Relaxed structures: RaHfS3

One point defect at a time was put into RaHfS3: S interstitial; F interstitial; O interstitial. The perfect cell has 30 atoms. Its lattice was held, and the atoms relaxed.

RaHfS3 (Amm2), relaxed in PBEsol:
{"group": "Amm2", "cell": {"a": 4.971, "b": 7.03, "c": 7.03}, "sites": [["Hf", "2b", 0.5, 0, 0.491], ["Ra", "2a", 0, 0, 0.9916], ["S", "2a", 0, 0, 0.4931], ["S", "4e", 0.5, 0.2494, 0.7427]]}

A neutral S interstitial in RaHfS3 (Amm2), 30-atom cell, relaxed in PBEsol:
31
Lattice="-4.9712 0 -7.0303 -4.9712 0 7.0303 0 10.5456 3.5152" pbc="T T T"
S -4.971 0 -3.461
Ra -4.98 3.55 -3.466
S -4.974 7.02 -3.459
Hf -2.486 0.016 -3.409
S -2.486 1.871 -1.788
S -7.457 5.179 -1.776
S -7.457 1.656 -1.615
S -2.486 5.366 -1.63
Hf -7.457 3.58 0.031
Hf -7.457 10.529 0.002
S -7.457 0 0.054
Ra -4.483 0 0.056
Ra -0.488 0 0.056
S -4.969 3.526 0.053
Hf -2.486 3.562 0.077
Ra -4.963 6.996 0.062
S -7.457 1.673 1.718
S -2.486 8.723 1.737
S -7.457 5.273 1.812
S -2.486 5.273 1.812
S -2.486 1.823 1.888
S -7.457 8.872 1.906
Hf -2.486 6.983 3.547
S -4.971 0 3.57
Ra -4.963 3.55 3.564
Hf -7.457 6.966 3.594
S -4.969 7.02 3.571
S -7.457 8.889 5.239
S -2.486 8.674 5.412
S -4.974 3.526 7.083
Ra -4.98 6.996 7.092

A neutral F interstitial in RaHfS3 (Amm2), 30-atom cell, relaxed in PBEsol:
31
Lattice="-4.9712 0 -7.0303 -4.9712 0 7.0303 0 10.5456 3.5152" pbc="T T T"
Ra -4.832 3.541 -3.467
Hf -2.486 0.007 -3.402
S -4.967 7.05 -3.418
S -4.985 0.005 -3.281
Ra -5.012 10.524 -3.346
Hf -7.457 0.034 -3.066
S -7.457 2.445 -2.222
S -2.486 1.777 -1.684
S -2.486 5.225 -1.655
S -7.457 5.502 -1.476
F -7.457 0.082 -0.999
Hf -7.457 3.52 0.048
S -4.977 3.456 0.084
Ra -4.853 6.979 0.075
Hf -2.486 3.458 0.206
S -7.457 8.208 1.39
S -2.486 1.608 1.811
S -7.457 1.668 1.762
S -2.486 8.753 1.825
S -7.457 5.129 1.916
S -2.486 5.239 1.937
Ra -5.11 3.541 3.563
Hf -7.457 7.004 3.58
S -4.976 7.05 3.613
S -4.957 0.005 3.75
Hf -2.486 7.104 3.717
Ra -4.931 10.524 3.684
S -7.457 8.803 5.314
S -2.486 8.964 5.338
S -4.965 3.456 7.114
Ra -5.09 6.979 7.105

A neutral O interstitial in RaHfS3 (Amm2), 30-atom cell, relaxed in PBEsol:
31
Lattice="-4.9712 0 -7.0303 -4.9712 0 7.0303 0 10.5456 3.5152" pbc="T T T"
Ra -4.99 0.024 -6.937
Hf -2.486 0.025 -3.409
Ra -4.928 3.561 -3.449
Hf -7.457 0.019 -3.314
S -4.971 7.017 -3.347
S -7.457 2.2 -1.998
S -2.486 1.812 -1.709
S -2.486 5.245 -1.559
S -7.457 5.517 -1.467
Hf -7.457 3.556 0.046
Ra -4.952 0.024 0.093
S -4.974 3.504 0.121
Ra -4.88 7.013 0.096
Hf -2.486 3.462 0.22
S -4.976 10.488 0.159
S -7.457 8.391 1.684
S -2.486 1.708 1.849
S -7.457 1.768 1.797
S -2.486 8.744 1.774
S -2.486 5.255 1.945
S -7.457 5.353 1.853
O -7.457 10.025 2.194
Ra -5.015 3.561 3.581
S -4.971 7.017 3.684
Hf -2.486 7.099 3.69
Hf -7.457 6.924 3.759
S -2.486 8.994 5.245
S -7.457 8.872 5.265
Ra -5.063 7.013 7.127
S -4.969 3.504 7.151
S -4.966 10.488 7.189
